Relaxed point defects in Li3Ga3N4 (R3m)

Each is one defect in a periodic cell, named by the atoms that it adds and removes. Nearby atoms may have rearranged, and its site needn't be the most stable one. Unless it was free, the lattice is the bulk crystal's, which may come from another functional.

One N vacancy (Ga27Li27N35, charge +3), loosely relaxed in r2SCAN:
89
Lattice="-9.7733 0 0 -4.8866 8.4639 0 -1.6289 -0.9404 -10.8491" pbc="T T T"
Ga -8.146 0.936 -10.25
Ga -11.416 0.96 -10.283
Ga -4.882 0.963 -10.284
Ga -9.801 3.749 -10.281
Ga -6.49 3.748 -10.284
Ga -13.031 3.76 -10.288
Ga -14.646 6.556 -10.281
Ga -11.422 6.56 -10.279
Li -3.259 1.895 -8.776
Li -11.417 4.691 -8.771
Li -8.145 4.684 -8.834
Li -4.873 4.69 -8.775
Li -9.781 7.522 -8.836
Li -6.522 7.514 -8.837
Li -9.782 1.873 -8.712
Li -6.517 1.873 -8.705
Li -13.036 7.511 -8.713
N -11.439 0.892 -8.322
N -8.145 0.937 -8.313
N -4.854 0.897 -8.323
N -13.03 3.76 -8.347
N -9.75 3.809 -8.326
N -6.536 3.807 -8.323
N -14.717 6.573 -8.321
N -11.346 6.576 -8.326
Li -9.787 -0.012 -7.742
Li -6.505 -0.012 -7.727
Li -11.422 2.83 -7.683
Li -8.148 2.83 -7.725
Li -4.859 2.836 -7.686
Li -13.032 5.621 -7.684
Li -3.26 0.31 -7.438
Li -10.033 5.49 -7.441
Li -6.246 5.482 -7.434
Li -8.141 0.937 -6.362
Li -13.025 3.764 -6.377
Li -11.279 0.943 -6.321
Li -5.023 0.972 -6.33
Li -9.736 3.638 -6.337
Li -6.554 3.618 -6.329
Li -14.592 6.686 -6.322
Li -11.485 6.675 -6.339
Li -8.129 6.588 -6.105
N -6.523 0.009 -5.286
N -3.245 -0.007 -5.285
N -11.387 2.819 -5.311
N -8.14 2.809 -5.287
N -4.896 2.815 -5.316
N -13.026 5.657 -5.31
N -9.761 5.651 -5.326
N -6.516 5.658 -5.285
N -9.767 0.003 -5.237
Ga -3.256 1.897 -4.579
Ga -11.402 4.701 -4.574
Ga -4.871 4.692 -4.58
Ga -9.762 1.887 -4.528
Ga -6.526 1.872 -4.515
Ga -8.152 4.668 -4.547
Ga -13.018 7.526 -4.528
Ga -9.804 7.531 -4.546
Ga -6.492 7.535 -4.504
N -9.767 1.899 -2.607
N -6.511 1.886 -2.594
N -3.256 1.898 -2.638
N -11.394 4.71 -2.637
N -8.146 4.689 -2.621
N -4.874 4.692 -2.64
N -13.009 7.519 -2.607
N -9.788 7.524 -2.62
N -6.508 7.529 -2.519
Ga -9.692 0.045 -2.052
Ga -3.328 0.048 -2.066
Ga -6.507 5.559 -2.065
Ga -6.514 0.008 -1.982
Ga -11.401 2.838 -2.012
Ga -8.139 2.819 -1.982
Ga -4.88 2.824 -1.999
Ga -13.021 5.635 -2.011
Ga -9.772 5.64 -2.008
N -9.769 0.001 -0.062
N -3.272 0.008 -0.071
N -11.408 2.82 -0.069
N -13.033 5.635 -0.069
N -9.773 5.64 -0.069
N -6.515 5.619 -0.069
Ga -6.522 7.516 -0.109
N -8.151 2.818 -0.04
N -4.884 2.819 -0.05
N -11.405 8.456 -0.039

One N vacancy (Ga27Li27N35, charge -3), loosely relaxed in r2SCAN:
89
Lattice="-9.7733 0 0 -4.8866 8.4639 0 -1.6289 -0.9404 -10.8491" pbc="T T T"
N -11.351 -0.915 -10.796
Ga -8.152 0.933 -10.272
Ga -4.886 0.924 -10.3
Ga -13.02 3.765 -10.272
Ga -9.751 3.775 -10.278
Ga -6.525 3.764 -10.295
Ga -11.371 6.59 -10.285
Ga -8.131 6.583 -10.274
Ga -11.393 0.944 -10.239
Ga -14.648 6.584 -10.242
Li -6.523 1.873 -8.764
Li -9.786 1.885 -8.707
Li -3.26 1.873 -8.715
Li -11.399 4.699 -8.698
Li -8.144 4.706 -8.712
Li -4.891 4.698 -8.714
Li -13.029 7.503 -8.711
Li -9.763 7.515 -8.712
Li -6.526 7.514 -8.698
N -4.906 0.944 -8.372
N -6.517 3.74 -8.365
N -11.406 0.944 -8.293
N -8.153 0.932 -8.33
N -13.029 3.76 -8.326
N -9.772 3.762 -8.321
N -14.655 6.575 -8.294
N -11.397 6.582 -8.327
N -8.146 6.58 -8.319
Li -9.777 -0.005 -7.697
Li -6.525 0 -7.724
Li -3.297 0.019 -7.662
Li -8.146 2.81 -7.716
Li -4.892 2.816 -7.727
Li -9.757 5.649 -7.65
Li -6.516 5.601 -7.663
Li -11.403 2.797 -7.635
Li -13.049 5.649 -7.638
Li -8.171 0.923 -6.352
Li -4.964 0.963 -6.412
Li -13.052 3.744 -6.359
Li -6.528 3.692 -6.408
Li -11.437 0.78 -6.287
Li -9.759 3.735 -6.345
Li -14.804 6.627 -6.29
Li -11.415 6.601 -6.349
Li -8.063 6.63 -6.339
N -3.426 0.094 -5.52
N -6.515 5.469 -5.503
N -6.566 -0.001 -5.317
N -11.406 2.827 -5.319
N -8.17 2.785 -5.319
N -4.919 2.807 -5.35
N -13.028 5.64 -5.318
N -9.772 5.646 -5.324
N -9.814 -0.025 -5.235
Ga -3.294 1.849 -4.608
Ga -6.54 1.869 -4.573
Ga -11.394 4.705 -4.561
Ga -8.1 4.708 -4.582
Ga -4.927 4.685 -4.604
Ga -9.748 7.561 -4.588
Ga -9.8 1.84 -4.526
Ga -13.075 7.521 -4.528
Ga -6.67 7.438 -4.127
N -3.27 2 -2.673
N -4.796 4.637 -2.669
N -9.746 1.91 -2.603
N -6.513 1.883 -2.631
N -11.356 4.733 -2.626
N -8.1 4.703 -2.64
N -12.997 7.536 -2.605
N -9.738 7.559 -2.641
Ga -2.971 0.089 -2.149
Ga -6.322 5.836 -2.135
Ga -6.488 -0.007 -2.015
Ga -11.377 2.838 -2.035
Ga -8.142 2.848 -2.013
Ga -4.88 2.829 -2.028
Ga -13.01 5.657 -2.033
Ga -9.703 5.68 -2.044
Ga -9.992 -0.11 -1.911
N -6.503 -0.003 -0.056
N -3.243 -0.001 -0.098
N -11.394 2.828 -0.068
N -8.139 2.827 -0.052
N -4.898 2.813 -0.078
N -13.021 5.643 -0.068
N -9.762 5.646 -0.073
N -6.509 5.641 -0.082

One N vacancy (Ga27Li27N35, charge -1), loosely relaxed in r2SCAN:
89
Lattice="-9.7733 0 0 -4.8866 8.4639 0 -1.6289 -0.9404 -10.8491" pbc="T T T"
Ga -11.409 0.937 -10.264
Ga -8.144 0.94 -10.27
Ga -4.886 0.944 -10.264
Ga -13.034 3.765 -10.257
Ga -9.773 3.763 -10.263
Ga -6.513 3.766 -10.262
Ga -14.663 6.579 -10.264
Ga -11.404 6.59 -10.26
Ga -8.156 6.581 -10.259
Li -9.779 1.877 -8.722
Li -6.51 1.886 -8.719
Li -3.269 1.885 -8.707
Li -11.414 4.698 -8.706
Li -8.142 4.694 -8.699
Li -4.89 4.698 -8.695
Li -13.037 7.523 -8.712
Li -9.781 7.54 -8.69
Li -6.527 7.519 -8.708
N -11.407 0.939 -8.334
N -8.148 0.941 -8.343
N -4.889 0.952 -8.328
N -13.034 3.765 -8.32
N -9.775 3.758 -8.319
N -6.515 3.764 -8.324
N -14.666 6.582 -8.326
N -11.408 6.589 -8.323
N -8.155 6.583 -8.316
Li -9.788 5.647 -7.759
Li -9.777 0.002 -7.709
Li -6.52 0.031 -7.694
Li -3.264 0.018 -7.684
Li -11.421 2.812 -7.7
Li -8.121 2.803 -7.709
Li -4.887 2.83 -7.655
Li -13.032 5.64 -7.686
Li -6.525 5.638 -7.684
Li -11.403 0.927 -6.37
Li -8.153 0.931 -6.376
Li -9.755 3.56 -6.391
Li -14.672 6.604 -6.37
Li -11.48 6.687 -6.366
Li -8.117 6.652 -6.35
Li -4.897 0.915 -6.346
Li -12.981 3.784 -6.328
Li -6.567 3.769 -6.333
N -9.789 -0.035 -5.302
N -6.589 0.093 -5.34
N -3.223 0.052 -5.319
N -8.123 2.717 -5.334
N -11.394 2.775 -5.337
N -4.88 2.835 -5.302
N -12.987 5.644 -5.307
N -6.579 5.63 -5.29
Ga -9.855 7.469 -4.66
Ga -9.77 1.843 -4.569
Ga -6.521 1.876 -4.575
Ga -3.247 1.886 -4.576
Ga -11.136 4.686 -4.569
Ga -4.886 4.702 -4.572
Ga -13.016 7.531 -4.569
Ga -6.55 7.516 -4.559
Ga -8.356 4.56 -4.546
N -9.764 1.875 -2.625
N -6.508 1.892 -2.625
N -3.25 1.903 -2.628
N -11.374 4.715 -2.616
N -8.134 4.698 -2.592
N -4.874 4.714 -2.629
N -13.028 7.534 -2.626
N -6.515 7.528 -2.617
N -9.766 7.554 -2.631
Ga -9.772 -0.002 -1.998
Ga -6.503 0.008 -2.013
Ga -3.261 0.017 -2.017
Ga -11.388 2.831 -2.011
Ga -8.136 2.82 -1.993
Ga -4.882 2.832 -2.009
Ga -6.51 5.643 -2.012
Ga -13.012 5.65 -2.025
Ga -9.755 5.675 -1.989
N -6.52 0 -0.064
N -3.26 0.005 -0.063
N -0.007 -0.005 -0.055
N -11.402 2.828 -0.066
N -8.149 2.821 -0.054
N -4.886 2.827 -0.065
N -13.029 5.642 -0.071
N -6.516 5.643 -0.059
N -9.771 5.65 -0.045

One N vacancy (Ga27Li27N35, charge +2, atomic moments summing to 0.5 μB), loosely relaxed in r2SCAN:
89
Lattice="-9.7733 0 0 -4.8866 8.4639 0 -1.6289 -0.9404 -10.8491" pbc="T T T"
Ga -8.149 6.576 -10.617
Ga -8.143 0.938 -10.255
Ga -11.409 0.953 -10.275
Ga -4.886 0.955 -10.275
Ga -6.5 3.749 -10.275
Ga -13.032 3.759 -10.282
Ga -9.792 3.75 -10.272
Ga -14.649 6.565 -10.274
Ga -11.418 6.567 -10.271
Li -3.26 1.89 -8.762
Li -11.413 4.692 -8.757
Li -8.143 4.721 -8.793
Li -4.878 4.691 -8.762
Li -9.752 7.509 -8.794
Li -6.544 7.503 -8.794
Li -9.781 1.878 -8.709
Li -6.511 1.878 -8.702
Li -13.033 7.513 -8.71
N -11.429 0.903 -8.324
N -8.144 0.938 -8.321
N -4.863 0.906 -8.324
N -13.031 3.759 -8.344
N -9.755 3.798 -8.324
N -6.532 3.795 -8.325
N -14.703 6.574 -8.323
N -11.359 6.576 -8.323
Li -9.785 -0.009 -7.749
Li -6.503 -0.011 -7.737
Li -11.418 2.828 -7.694
Li -8.146 2.833 -7.738
Li -4.867 2.831 -7.697
Li -13.032 5.622 -7.694
Li -3.26 0.228 -7.499
Li -9.964 5.529 -7.498
Li -6.316 5.521 -7.496
Li -8.145 0.936 -6.372
Li -13.029 3.76 -6.378
Li -11.302 0.95 -6.343
Li -4.994 0.964 -6.343
Li -6.546 3.647 -6.343
Li -9.745 3.659 -6.346
Li -14.597 6.663 -6.344
Li -11.473 6.654 -6.347
Li -8.141 6.58 -6.157
N -9.763 0.006 -5.273
N -6.522 0.007 -5.287
N -3.253 -0.005 -5.316
N -11.39 2.819 -5.31
N -8.141 2.812 -5.287
N -4.895 2.816 -5.312
N -9.765 5.649 -5.325
N -6.518 5.65 -5.315
N -13.028 5.654 -5.309
Ga -3.258 1.887 -4.577
Ga -11.403 4.7 -4.572
Ga -4.88 4.696 -4.577
Ga -9.765 1.88 -4.533
Ga -6.524 1.874 -4.524
Ga -8.147 4.675 -4.548
Ga -13.026 7.528 -4.533
Ga -9.796 7.531 -4.548
Ga -6.495 7.533 -4.544
N -9.771 1.887 -2.608
N -6.511 1.887 -2.6
N -3.251 1.885 -2.636
N -11.393 4.712 -2.635
N -8.14 4.696 -2.62
N -4.883 4.7 -2.636
N -13.018 7.522 -2.608
N -9.78 7.526 -2.619
N -6.508 7.53 -2.604
Ga -9.742 0.015 -2.033
Ga -6.514 0.009 -1.983
Ga -3.278 0.016 -2.045
Ga -11.4 2.835 -2.008
Ga -8.141 2.819 -1.985
Ga -4.877 2.824 -2.001
Ga -13.026 5.638 -2.007
Ga -9.767 5.642 -2.002
Ga -6.509 5.62 -2.045
N -9.77 -0.001 -0.064
N -3.269 0.004 -0.072
N -11.406 2.818 -0.066
N -4.883 2.82 -0.055
N -13.034 5.637 -0.066
N -9.772 5.641 -0.064
N -6.516 5.625 -0.071
N -8.148 2.819 -0.044
N -11.403 8.457 -0.043

One N vacancy (Ga27Li27N35, charge -2, atomic moments summing to 0.7 μB), loosely relaxed in r2SCAN:
89
Lattice="-9.7733 0 0 -4.8866 8.4639 0 -1.6289 -0.9404 -10.8491" pbc="T T T"
Ga -11.408 0.938 -10.269
Ga -8.147 0.938 -10.273
Ga -4.889 0.936 -10.257
Ga -13.036 3.76 -10.256
Ga -9.774 3.763 -10.262
Ga -6.518 3.763 -10.257
Ga -14.662 6.578 -10.268
Ga -11.402 6.584 -10.259
Ga -8.154 6.579 -10.257
Li -9.777 1.88 -8.718
Li -6.511 1.882 -8.707
Li -3.271 1.881 -8.701
Li -11.411 4.697 -8.692
Li -8.144 4.696 -8.682
Li -4.891 4.692 -8.694
Li -13.032 7.519 -8.711
Li -9.779 7.529 -8.674
Li -6.523 7.518 -8.709
N -11.403 0.939 -8.34
N -8.148 0.939 -8.345
N -4.89 0.944 -8.321
N -13.036 3.76 -8.318
N -9.776 3.758 -8.319
N -6.517 3.761 -8.319
N -14.662 6.583 -8.337
N -11.408 6.584 -8.321
N -8.147 6.583 -8.318
Li -9.775 0.002 -7.704
Li -6.522 0.02 -7.671
Li -3.257 0.015 -7.666
Li -11.42 2.81 -7.68
Li -8.128 2.805 -7.681
Li -13.042 5.638 -7.672
Li -9.779 5.648 -7.699
Li -6.508 5.639 -7.667
Li -4.89 2.821 -7.621
Li -11.389 0.933 -6.362
Li -8.162 0.933 -6.365
Li -9.77 3.613 -6.362
Li -14.661 6.603 -6.362
Li -4.891 0.875 -6.315
Li -12.976 3.791 -6.311
Li -6.582 3.792 -6.309
Li -11.497 6.65 -6.345
Li -8.071 6.636 -6.334
N -9.774 -0.002 -5.306
N -6.583 0.074 -5.341
N -3.193 0.061 -5.341
N -8.124 2.739 -5.334
N -11.412 2.753 -5.339
N -4.882 2.83 -5.298
N -13.07 5.667 -5.334
N -6.467 5.667 -5.336
Ga -9.808 7.368 -4.681
Ga -9.768 1.88 -4.578
Ga -6.532 1.873 -4.588
Ga -3.242 1.871 -4.586
Ga -11.188 4.737 -4.612
Ga -8.37 4.704 -4.617
Ga -4.887 4.721 -4.585
Ga -13.02 7.531 -4.581
Ga -6.526 7.524 -4.58
N -9.774 1.879 -2.624
N -6.509 1.891 -2.625
N -3.253 1.886 -2.625
N -11.395 4.707 -2.613
N -8.137 4.698 -2.61
N -4.884 4.71 -2.628
N -13.03 7.526 -2.627
N -9.774 7.535 -2.631
N -6.508 7.53 -2.626
Ga -9.768 0.002 -2.008
Ga -6.503 0.003 -2.028
Ga -3.267 -0.002 -2.028
Ga -11.399 2.835 -2.017
Ga -8.141 2.83 -2.018
Ga -4.88 2.829 -2.017
Ga -13.019 5.639 -2.025
Ga -6.523 5.642 -2.024
Ga -9.763 5.655 -2.006
N -9.78 -0.005 -0.061
N -6.517 -0.003 -0.07
N -3.26 -0.002 -0.065
N -11.407 2.82 -0.062
N -8.148 2.822 -0.063
N -4.887 2.823 -0.065
N -13.034 5.64 -0.066
N -6.517 5.643 -0.062
N -9.775 5.644 -0.049

One Ga vacancy (Ga26Li27N36, charge -3), loosely relaxed in r2SCAN:
89
Lattice="-9.7733 0 0 -4.8866 8.4639 0 -1.6289 -0.9404 -10.8491" pbc="T T T"
Ga -8.146 0.937 -10.29
Ga -4.889 0.933 -10.286
Ga -13.024 3.763 -10.253
Ga -6.521 3.76 -10.286
Ga -8.136 6.586 -10.276
Ga -11.401 0.921 -10.245
Ga -9.778 3.762 -10.244
Ga -14.672 6.59 -10.245
Ga -11.403 6.575 -10.243
Li -6.515 1.879 -8.755
Li -9.784 1.87 -8.695
Li -3.249 1.869 -8.7
Li -8.144 4.714 -8.715
Li -4.889 4.711 -8.701
Li -13.043 7.515 -8.695
Li -9.76 7.513 -8.715
Li -6.52 7.517 -8.666
Li -11.405 4.696 -8.615
N -8.128 0.949 -8.371
N -4.9 0.951 -8.365
N -6.512 3.743 -8.365
N -11.401 0.925 -8.308
N -13.034 3.758 -8.312
N -9.773 3.757 -8.303
N -14.671 6.589 -8.307
N -11.404 6.583 -8.302
N -8.133 6.589 -8.321
Li -6.509 0 -7.723
Li -8.14 2.826 -7.722
Li -4.888 2.82 -7.721
Li -9.729 0.026 -7.638
Li -3.302 0.024 -7.641
Li -11.402 2.741 -7.573
Li -6.516 5.59 -7.641
Li -13.095 5.678 -7.577
Li -9.711 5.677 -7.592
Li -8.084 0.975 -6.395
Li -4.941 0.974 -6.391
Li -6.513 3.697 -6.39
Li -13.053 3.746 -6.334
Li -9.752 3.749 -6.335
Li -11.4 6.605 -6.334
Li -1.628 0.572 -6.151
Li -7.886 6.732 -6.193
Li -5.181 6.755 -6.167
N -9.595 0.103 -5.482
N -3.43 0.102 -5.479
N -6.513 5.442 -5.48
N -6.51 0.007 -5.31
N -11.398 2.834 -5.303
N -8.136 2.825 -5.313
N -4.887 2.822 -5.312
N -13.02 5.643 -5.302
N -9.774 5.645 -5.298
Ga -9.759 1.815 -4.623
Ga -3.265 1.811 -4.62
Ga -6.514 1.883 -4.583
Ga -11.399 4.704 -4.568
Ga -8.074 4.729 -4.617
Ga -4.951 4.73 -4.619
Ga -13.08 7.568 -4.622
Ga -9.716 7.57 -4.616
N -9.763 1.884 -2.653
N -13.03 7.532 -2.652
N -6.512 1.881 -2.631
N -3.257 1.877 -2.648
N -11.394 4.705 -2.62
N -8.139 4.704 -2.647
N -4.887 4.712 -2.648
N -9.767 7.534 -2.645
N -6.505 7.527 -2.498
Ga -9.817 -0.02 -2.042
Ga -6.513 -0.012 -2.029
Ga -3.199 -0.031 -2.038
Ga -11.395 2.807 -2.036
Ga -8.15 2.832 -2.03
Ga -4.873 2.834 -2.043
Ga -13.035 5.657 -2.035
Ga -9.754 5.657 -2.031
Ga -6.517 5.704 -2.04
N -9.755 0.007 -0.06
N -3.279 -0.001 -0.051
N -11.397 2.82 -0.075
N -8.152 2.823 -0.073
N -4.886 2.82 -0.098
N -13.027 5.645 -0.075
N -9.773 5.642 -0.069
N -6.525 5.624 -0.052
N -11.403 8.454 -0.072

One interstitial N atom (Ga27Li27N37, charge +1, atomic moments summing to 1.4 μB), loosely relaxed in r2SCAN:
91
Lattice="-9.7733 0 0 -4.8866 8.4639 0 -1.6289 -0.9404 -10.8491" pbc="T T T"
Ga -8.132 6.59 -10.718
Ga -8.156 0.929 -10.27
Ga -4.904 0.921 -10.281
Ga -11.43 0.975 -10.306
Ga -13.069 3.736 -10.28
Ga -9.81 3.746 -10.29
Ga -6.537 3.754 -10.28
Ga -14.642 6.539 -10.305
Ga -11.431 6.558 -10.291
Li -6.338 7.623 -8.887
Li -11.437 4.679 -8.786
Li -8.21 4.719 -8.758
N -7.91 6.715 -8.791
Li -9.79 7.454 -8.761
Li -9.79 1.86 -8.73
Li -6.523 1.874 -8.726
Li -3.282 1.853 -8.72
Li -4.921 4.69 -8.72
Li -13.055 7.515 -8.731
N -13.062 3.743 -8.352
N -9.804 3.756 -8.351
N -11.422 6.558 -8.353
N -11.414 0.933 -8.347
N -8.153 0.935 -8.338
N -4.887 0.889 -8.348
N -6.559 3.786 -8.348
N -14.67 6.574 -8.347
Li -6.519 -0.016 -7.76
Li -8.16 2.825 -7.756
Li -3.241 -0.015 -7.651
Li -11.432 2.82 -7.734
Li -4.91 2.807 -7.71
Li -13.046 5.618 -7.738
Li -6.519 5.666 -7.657
N -8.441 6.414 -7.696
Li -9.765 0.004 -7.649
Li -10.03 5.495 -7.443
Li -8.123 0.95 -6.394
Li -4.919 0.906 -6.393
Li -11.415 0.951 -6.381
Li -9.768 3.637 -6.373
Li -13.054 3.749 -6.4
Li -6.558 3.751 -6.392
Li -14.656 6.56 -6.382
Li -11.507 6.648 -6.376
Li -8.19 6.553 -5.951
N -9.786 -0.004 -5.319
N -6.541 0 -5.322
N -3.272 -0.007 -5.272
N -11.418 2.809 -5.326
N -8.16 2.803 -5.32
N -4.908 2.811 -5.332
N -13.053 5.639 -5.325
N -9.826 5.616 -5.255
N -6.531 5.639 -5.271
Ga -9.793 1.867 -4.575
Ga -6.528 1.873 -4.571
Ga -3.281 1.875 -4.585
Ga -11.435 4.684 -4.569
Ga -4.903 4.685 -4.585
Ga -13.053 7.515 -4.577
Ga -8.181 4.64 -4.548
Ga -9.844 7.524 -4.549
Ga -6.499 7.534 -4.534
N -9.779 1.9 -2.653
N -3.285 1.893 -2.654
N -4.889 4.686 -2.654
N -13.029 7.513 -2.655
N -6.526 1.873 -2.637
N -11.429 4.685 -2.635
N -8.175 4.687 -2.631
N -9.799 7.515 -2.633
N -6.517 7.522 -2.601
Ga -9.735 0.029 -2.069
Ga -3.302 0.02 -2.072
Ga -6.527 5.595 -2.071
Ga -6.529 -0.004 -2.01
Ga -11.426 2.811 -2.022
Ga -8.149 2.813 -2.009
Ga -4.903 2.819 -2.006
Ga -13.046 5.632 -2.021
Ga -9.807 5.631 -2.012
N -9.729 0.024 -0.143
N -3.296 -0.009 -0.125
N -8.154 2.814 -0.076
N -4.903 2.811 -0.07
N -1.66 2.807 -0.088
N -9.806 5.623 -0.08
N -6.541 5.611 -0.123
N -3.282 5.622 -0.088
N -11.413 8.454 -0.079

One interstitial N atom (Ga27Li27N37, charge +3), loosely relaxed in r2SCAN:
91
Lattice="-9.7733 0 0 -4.8866 8.4639 0 -1.6289 -0.9404 -10.8491" pbc="T T T"
Ga -11.436 0.881 -10.555
Ga -8.112 6.639 -10.563
Ga -14.445 6.448 -10.384
Ga -8.159 0.915 -10.25
Ga -4.939 0.961 -10.283
Ga -12.981 3.724 -10.276
Ga -6.505 3.773 -10.251
Ga -11.342 6.551 -10.27
Ga -9.768 3.758 -10.231
Li -6.209 7.329 -9.175
Li -3.286 1.827 -8.798
Li -9.722 7.562 -8.771
Li -9.844 1.827 -8.703
Li -6.561 1.912 -8.711
Li -11.376 4.681 -8.735
Li -4.844 4.653 -8.741
Li -8.129 4.782 -8.704
Li -12.974 7.489 -8.744
N -14.546 6.503 -8.401
N -11.566 0.558 -8.295
N -8.202 0.91 -8.31
N -4.935 0.96 -8.318
N -12.975 3.679 -8.328
N -9.763 3.754 -8.285
N -6.53 3.813 -8.312
N -11.299 6.569 -8.328
N -7.884 6.93 -8.303
N -2.169 -0.617 -7.709
Li -6.534 -0.027 -7.73
Li -8.16 2.824 -7.714
Li -4.88 2.847 -7.717
Li -12.954 5.598 -7.691
Li -9.72 -0.15 -7.593
Li -6.368 5.655 -7.594
Li -11.403 2.916 -7.492
Li -9.855 5.587 -7.496
Li -3.655 0.273 -7.169
Li -8.15 0.958 -6.338
Li -5.259 1.144 -6.314
Li -9.697 3.714 -6.305
Li -6.547 3.747 -6.338
Li -13.102 3.762 -6.331
Li -14.596 6.527 -6.321
Li -11.426 6.634 -6.341
Li -11.391 0.829 -6.211
Li -8.054 6.631 -6.227
N -9.769 -0.007 -5.284
N -6.538 0.029 -5.278
N -11.406 2.804 -5.322
N -8.152 2.833 -5.268
N -4.924 2.841 -5.28
N -13.025 5.638 -5.308
N -9.752 5.663 -5.327
N -6.508 5.652 -5.29
N -3.282 0.025 -5.203
Ga -11.392 4.7 -4.586
Ga -13.018 7.515 -4.556
Ga -9.778 1.882 -4.539
Ga -6.564 1.911 -4.48
Ga -3.299 1.896 -4.539
Ga -8.144 4.712 -4.533
Ga -4.895 4.702 -4.534
Ga -9.794 7.547 -4.545
Ga -6.499 7.507 -4.511
N -9.767 1.884 -2.601
N -6.521 1.892 -2.568
N -3.273 1.906 -2.606
N -11.371 4.694 -2.648
N -8.13 4.706 -2.598
N -4.889 4.707 -2.602
N -12.984 7.501 -2.628
N -9.758 7.516 -2.617
N -6.507 7.524 -2.585
Ga -9.717 -0.025 -2.103
Ga -6.477 0 -2.015
Ga -3.271 0.024 -2.037
Ga -11.419 2.833 -2.037
Ga -8.141 2.838 -1.986
Ga -4.894 2.838 -1.975
Ga -13.004 5.608 -2.038
Ga -9.76 5.643 -1.993
Ga -6.509 5.634 -1.991
N -14.564 8.409 -0.157
N -3.235 0.025 -0.064
N -1.641 2.786 -0.065
N -12.985 5.558 -0.092
N -9.747 5.622 -0.05
N -11.314 8.455 -0.075
N -8.176 2.8 -0.009
N -4.924 2.836 -0.032
N -6.511 5.674 -0.012

One interstitial N atom (Ga27Li27N37, charge -1), loosely relaxed in r2SCAN:
91
Lattice="-9.7733 0 0 -4.8866 8.4639 0 -1.6289 -0.9404 -10.8491" pbc="T T T"
Ga -13.009 3.773 -10.276
Ga -9.789 3.763 -10.302
Ga -11.409 6.566 -10.303
Ga -11.406 0.926 -10.24
Ga -8.138 0.942 -10.23
Ga -4.875 0.946 -10.238
Ga -6.503 3.767 -10.237
Ga -14.673 6.585 -10.24
Ga -8.133 6.588 -10.214
Li -9.779 1.867 -8.73
Li -6.513 1.88 -8.69
Li -3.253 1.869 -8.694
Li -11.407 4.698 -8.709
Li -8.157 4.7 -8.709
Li -4.891 4.709 -8.694
Li -13.045 7.522 -8.731
Li -9.78 7.51 -8.709
Li -6.523 7.517 -8.652
N -9.782 3.735 -8.386
N -11.43 6.589 -8.39
N -11.405 0.93 -8.308
N -8.138 0.943 -8.294
N -4.882 0.942 -8.307
N -13.031 3.76 -8.336
N -6.511 3.763 -8.305
N -14.67 6.585 -8.308
N -8.154 6.576 -8.288
Li -9.764 0.006 -7.668
Li -6.509 -0.004 -7.736
Li -11.399 2.818 -7.716
Li -8.146 2.829 -7.732
Li -4.886 2.821 -7.724
Li -13.032 5.646 -7.715
Li -9.832 5.611 -7.736
Li -3.26 -0.03 -7.632
Li -6.541 5.654 -7.636
Li -11.411 0.962 -6.356
Li -4.882 0.951 -6.363
Li -13.069 3.739 -6.398
Li -9.754 3.691 -6.423
Li -6.501 3.758 -6.363
Li -14.647 6.565 -6.358
Li -11.46 6.648 -6.429
Li -8.118 0.954 -6.347
Li -8.37 6.446 -6.281
N -10.146 5.442 -5.799
N -9.747 0.017 -5.29
N -6.479 0.01 -5.257
N -3.228 0.076 -5.304
N -11.418 2.754 -5.308
N -8.116 2.849 -5.258
N -4.878 2.827 -5.274
N -6.435 5.634 -5.298
N -13.1 5.659 -5.313
Ga -11.472 4.665 -4.688
N -9.35 5.876 -4.6
Ga -6.524 7.517 -4.577
Ga -9.77 1.895 -4.544
Ga -6.502 1.887 -4.53
Ga -3.235 1.894 -4.541
Ga -4.863 4.716 -4.541
Ga -13.019 7.516 -4.546
Ga -7.936 4.674 -4.413
Ga -9.692 7.706 -4.416
N -11.4 4.71 -2.711
N -9.75 1.896 -2.605
N -6.487 1.899 -2.596
N -3.228 1.909 -2.6
N -4.849 4.714 -2.6
N -13.006 7.537 -2.609
N -6.501 7.535 -2.621
N -8.014 4.658 -2.495
N -9.751 7.657 -2.496
Ga -9.726 5.668 -2.175
Ga -9.759 0.008 -1.99
Ga -4.858 2.838 -1.974
Ga -11.377 2.864 -2.001
Ga -12.988 5.646 -1.998
Ga -6.514 0.039 -1.945
Ga -3.214 0.044 -1.937
Ga -8.112 2.807 -1.944
Ga -6.453 5.663 -1.937
N -9.776 -0.002 -0.051
N -11.394 2.826 -0.057
N -13.022 5.646 -0.055
N -9.776 5.639 -0.141
N -6.542 0.017 -0.027
N -3.23 0.013 -0.017
N -8.141 2.79 -0.025
N -4.881 2.824 -0.034
N -6.489 5.658 -0.016
